Relaxed structures: Fm-3m NiSi2(110) on P213 PdGa(100)

6 cells of NiSi2(110) on 5 of PdGa(100), with [1-10] along [012]; the film is strained by +1.7% and −4.1% in the plane and +1.0% along its normal. The learned potential PET-MAD placed the film on the substrate, for up to three pairs of terminations. DFT then relaxed up to 6 Å on each side of the interface, with the rest of the substrate held and the rest of the film rigid, and the same atoms of each slab alone.

The interface (50 Ga, 42 Ni, 50 Pd and 84 Si atoms), relaxed in r2SCAN+rVV10:
226
Lattice="4.8894 9.7789 0 -9.7789 4.8894 0 0 0 38.4" pbc="T T F"
Ga -3.215 1.848 7.195
Pd -4.107 4.258 7.248
Pd 0.782 4.258 7.248
Ga -8.104 6.737 7.195
Ga -3.215 6.737 7.195
Ga 1.675 6.737 7.195
Pd -4.107 9.148 7.248
Pd 0.782 9.148 7.248
Ga -3.215 11.626 7.195
Pd -4.107 14.037 7.248
Ga -6.54 4.172 7.885
Ga -1.65 4.172 7.885
Ga -6.54 9.061 7.885
Ga -1.65 9.061 7.885
Ga 3.239 9.061 7.885
Pd -0.738 1.752 8.095
Pd -5.628 6.641 8.095
Pd -0.738 6.641 8.095
Pd -5.628 11.531 8.095
Pd -0.738 11.531 8.095
Ga -4.139 3.23 9.578
Ga 0.75 3.23 9.578
Pd -8.048 5.651 9.588
Pd -3.159 5.651 9.588
Pd 1.731 5.651 9.588
Ga -4.139 8.119 9.578
Ga 0.75 8.119 9.578
Pd -3.159 10.54 9.588
Pd 1.731 10.54 9.588
Ga -4.139 13.009 9.578
Ga -0.777 0.781 10.459
Pd -1.738 3.185 10.527
Ga -5.666 5.671 10.459
Ga -0.777 5.671 10.459
Pd -6.628 8.074 10.527
Pd -1.738 8.074 10.527
Pd 3.151 8.074 10.527
Ga -5.666 10.56 10.459
Ga -0.777 10.56 10.459
Pd -1.738 12.964 10.527
Pd -4.193 4.193 11.934
Pd 0.696 4.193 11.934
Pd -4.193 9.083 11.934
Pd 0.696 9.083 11.934
Pd -4.193 13.972 11.934
Ga -3.213 1.677 12.006
Ga -8.102 6.566 12.006
Ga -3.212 6.566 12.006
Ga 1.677 6.566 12.006
Ga -3.213 11.456 12.006
Pd -0.715 1.765 12.922
Ga -6.564 4.132 12.874
Ga -1.694 4.153 12.887
Ga -6.583 9.02 12.902
Ga -1.684 9.017 12.904
Ga 3.197 9.004 12.892
Pd -0.704 6.649 12.971
Pd -5.583 6.652 12.969
Pd -5.613 11.505 12.964
Pd -0.699 11.517 12.966
Pd -8.034 5.605 14.328
Ga -4.118 12.968 14.345
Ga -4.117 3.232 14.43
Ga 0.758 3.242 14.391
Pd -3.151 5.618 14.403
Pd 1.75 5.615 14.4
Pd -3.145 10.468 14.388
Pd 1.735 10.472 14.36
Ga -4.137 8.13 14.46
Ga 0.735 8.114 14.484
Ga -0.764 0.803 15.242
Ga -5.662 5.632 15.3
Ga -0.746 5.694 15.317
Ga -0.718 10.519 15.338
Pd -1.717 12.905 15.323
Pd -1.732 3.191 15.378
Pd -6.637 8.041 15.38
Pd 3.093 8.022 15.416
Pd -1.756 8.057 15.449
Ga -5.649 10.572 15.363
Pd -4.221 13.972 16.628
Ga -3.174 1.707 16.795
Pd 0.659 4.207 16.789
Ga -8.189 6.595 16.82
Ga -3.215 11.507 16.835
Pd -4.166 4.272 16.904
Ga -3.34 6.638 16.913
Ga 1.631 6.637 17.026
Pd -4.235 9.141 16.982
Pd 0.68 9.115 17.058
Ga -6.743 4.083 17.593
Ga -6.679 9.126 17.629
Ga 3.226 9.196 17.602
Ga -1.699 4.26 17.735
Ga -1.798 9.135 17.716
Pd -0.718 1.809 17.821
Pd -5.817 6.63 17.77
Pd -0.542 11.641 17.794
Pd -0.86 6.708 17.861
Pd -5.522 11.633 17.895
Si -4.312 3.64 19.385
Si -5.182 8.175 19.642
Si 1.24 9.118 19.55
Si -2.142 2.567 19.748
Si -6.871 5.242 19.719
Si -2.617 7.037 19.697
Si -3.745 11.59 19.702
Si 0.636 1.293 19.752
Ni -0.013 3.527 19.809
Si 2.05 4.562 19.764
Ni 1.692 6.842 19.78
Ni -3.191 9.304 19.755
Si -1.214 10.482 19.775
Si -0.297 5.758 19.879
Ni -4.637 5.918 19.868
Si 3.715 7.88 19.877
Ni 3.346 10.122 19.854
Ni -1.667 12.716 19.869
Si 1.235 2.978 21.624
Si 2.886 6.23 21.631
Si -5.915 6.605 21.642
Si 0.525 7.471 21.615
Si -2.012 8.669 21.598
Ni -6.441 8.852 21.627
Ni 0.041 9.715 21.58
Si -4.393 9.903 21.575
Si 2.127 10.687 21.64
Si -0.426 12.013 21.643
Ni -3.229 3.144 21.733
Si -1.166 4.132 21.651
Si -3.555 5.392 21.677
Ni -1.509 6.417 21.732
Si 4.557 9.543 21.655
Ni -4.845 12.16 21.745
Si -2.791 13.175 21.694
Ni -8.031 5.651 21.757
Si 2.147 4.575 23.531
Si -5.258 8.286 23.54
Si 1.246 9.105 23.505
Ni -3.189 9.287 23.545
Si -1.119 10.292 23.523
Si 0.506 1.34 23.585
Si -1.999 2.559 23.57
Ni 0.066 3.587 23.571
Si -4.406 3.775 23.569
Si -6.847 5.023 23.585
Si -0.352 5.841 23.585
Ni -4.79 6.036 23.602
Ni 1.704 6.842 23.564
Si -2.731 7.034 23.558
Si 3.763 7.843 23.594
Ni 3.329 10.092 23.585
Si -3.635 11.538 23.571
Ni -1.572 12.536 23.616
Si 1.26 2.988 25.472
Ni -3.187 3.173 25.472
Si -1.116 4.175 25.473
Si -3.629 5.433 25.472
Ni -8.077 5.618 25.472
Si 2.89 6.247 25.472
Ni -1.557 6.433 25.472
Si -6.005 6.62 25.473
Si 0.514 7.435 25.473
Si -1.999 8.692 25.472
Ni -6.447 8.878 25.472
Si 4.52 9.507 25.472
Ni 0.072 9.693 25.472
Si -4.375 9.88 25.473
Si 2.144 10.695 25.473
Si -0.369 11.952 25.472
Ni -4.817 12.137 25.472
Si -2.746 13.139 25.473
Si 0.501 1.332 27.364
Si -1.983 2.575 27.365
Ni 0.073 3.583 27.365
Si -4.388 3.777 27.364
Si 2.131 4.592 27.364
Si -6.872 5.019 27.365
Si -0.353 5.834 27.365
Ni -4.816 6.028 27.365
Ni 1.703 6.843 27.365
Si -2.758 7.037 27.364
Si 3.761 7.852 27.364
Si -5.243 8.279 27.365
Si 1.277 9.094 27.365
Ni -3.186 9.287 27.365
Ni 3.333 10.102 27.365
Si -1.129 10.296 27.364
Si -3.613 11.539 27.365
Ni -1.556 12.547 27.365
Ni -3.186 3.179 29.175
Ni -8.075 5.623 29.175
Ni -1.556 6.438 29.175
Ni -6.446 8.883 29.175
Ni 0.073 9.698 29.175
Ni -4.816 12.143 29.175
Si 1.267 2.99 29.328
Si -1.119 4.184 29.329
Si -3.622 5.435 29.328
Si 2.897 6.25 29.328
Si -6.009 6.628 29.329
Si 0.51 7.443 29.329
Si -1.992 8.695 29.328
Si 4.527 9.51 29.328
Si -4.379 9.888 29.329
Si 2.14 10.703 29.329
Si -0.362 11.954 29.328
Si -2.749 13.147 29.329
Ni 0.076 3.592 31.135
Ni -4.814 6.036 31.135
Ni 1.706 6.851 31.135
Ni -3.184 9.296 31.135
Ni 3.336 10.111 31.135
Ni -1.554 12.556 31.135
Si 0.596 1.292 31.239
Si -2.074 2.63 31.242
Si -4.294 3.737 31.239
Si 2.226 4.552 31.239
Si -6.964 5.074 31.242
Si -0.445 5.889 31.242
Si -2.664 6.997 31.239
Si 3.855 7.811 31.239
Si -5.334 8.334 31.242
Si 1.185 9.149 31.242
Si -1.034 10.256 31.239
Si -3.704 11.594 31.242

The strained slab of Fm-3m NiSi2(110) alone (42 Ni and 84 Si atoms), relaxed in r2SCAN+rVV10:
126
Lattice="4.8894 9.7789 0 -9.7789 4.8894 0 0 0 25.6" pbc="T T F"
Si 0.595 1.28 7.013
Si -2.089 2.622 7.012
Si -4.295 3.725 7.012
Si 2.225 4.54 7.013
Si -6.979 5.067 7.012
Si -0.459 5.882 7.012
Si -2.665 6.985 7.013
Si 3.855 7.799 7.013
Si -5.349 8.327 7.012
Si 1.171 9.142 7.012
Si -1.035 10.244 7.013
Si -3.719 11.586 7.012
Ni 0.068 3.581 7.105
Ni -4.821 6.026 7.105
Ni 1.698 6.841 7.105
Ni -3.192 9.286 7.105
Ni 3.328 10.101 7.106
Ni -1.562 12.545 7.106
Si 1.255 2.986 8.922
Si -1.12 4.174 8.922
Si -3.634 5.431 8.922
Si 2.885 6.246 8.922
Si -6.01 6.619 8.922
Si 0.51 7.434 8.922
Si -2.004 8.691 8.922
Si 4.515 9.506 8.922
Si -4.38 9.878 8.922
Si 2.139 10.693 8.922
Si -0.375 11.95 8.922
Si -2.75 13.138 8.922
Ni -3.192 3.173 9.063
Ni -8.081 5.618 9.063
Ni -1.562 6.433 9.063
Ni -6.452 8.877 9.063
Ni 0.068 9.692 9.063
Ni -4.822 12.137 9.063
Si 0.503 1.324 10.899
Si -1.999 2.575 10.899
Ni 0.067 3.579 10.89
Si -4.386 3.768 10.899
Si 2.133 4.583 10.899
Si -6.888 5.019 10.899
Si -0.369 5.834 10.899
Ni -4.822 6.024 10.89
Ni 1.697 6.839 10.89
Si -2.756 7.028 10.899
Si 3.763 7.843 10.899
Si -5.258 8.279 10.899
Si 1.261 9.094 10.899
Ni -3.192 9.283 10.89
Ni 3.327 10.098 10.89
Si -1.127 10.288 10.899
Si -3.628 11.538 10.899
Ni -1.563 12.543 10.89
Si 1.255 2.984 12.802
Ni -3.193 3.17 12.802
Si -1.122 4.172 12.802
Si -3.635 5.429 12.802
Ni -8.082 5.615 12.802
Si 2.885 6.244 12.802
Ni -1.563 6.43 12.802
Si -6.011 6.617 12.802
Si 0.508 7.432 12.802
Si -2.005 8.689 12.802
Ni -6.452 8.874 12.802
Si 4.514 9.504 12.802
Ni 0.067 9.689 12.802
Si -4.381 9.876 12.802
Si 2.138 10.691 12.802
Si -0.375 11.948 12.802
Ni -4.823 12.134 12.802
Si -2.751 13.136 12.802
Si 0.496 1.329 14.694
Si -1.989 2.571 14.694
Ni 0.068 3.58 14.695
Si -4.394 3.774 14.694
Si 2.125 4.589 14.694
Si -6.878 5.016 14.694
Si -0.359 5.831 14.694
Ni -4.822 6.024 14.695
Ni 1.697 6.839 14.695
Si -2.764 7.034 14.694
Si 3.755 7.848 14.694
Si -5.248 8.276 14.694
Si 1.271 9.091 14.694
Ni -3.192 9.284 14.695
Ni 3.327 10.099 14.695
Si -1.134 10.293 14.694
Si -3.619 11.535 14.694
Ni -1.562 12.544 14.695
Ni -3.192 3.175 16.505
Ni -8.081 5.62 16.505
Ni -1.562 6.435 16.505
Ni -6.451 8.88 16.505
Ni 0.068 9.695 16.505
Ni -4.822 12.139 16.505
Si 1.262 2.987 16.658
Si -1.125 4.18 16.659
Si -3.628 5.432 16.658
Si 2.891 6.247 16.658
Si -6.015 6.625 16.659
Si 0.505 7.44 16.659
Si -1.998 8.691 16.658
Si 4.521 9.506 16.658
Si -4.385 9.884 16.659
Si 2.135 10.699 16.659
Si -0.368 11.951 16.658
Si -2.755 13.144 16.659
Ni 0.07 3.588 18.465
Ni -4.819 6.033 18.465
Ni 1.7 6.848 18.465
Ni -3.189 9.293 18.465
Ni 3.33 10.108 18.465
Ni -1.56 12.552 18.465
Si 0.59 1.289 18.568
Si -2.08 2.626 18.571
Si -4.299 3.734 18.568
Si 2.22 4.548 18.568
Si -6.97 5.071 18.571
Si -0.45 5.886 18.571
Si -2.67 6.993 18.568
Si 3.85 7.808 18.568
Si -5.34 8.331 18.571
Si 1.179 9.146 18.571
Si -1.04 10.253 18.568
Si -3.71 11.59 18.571
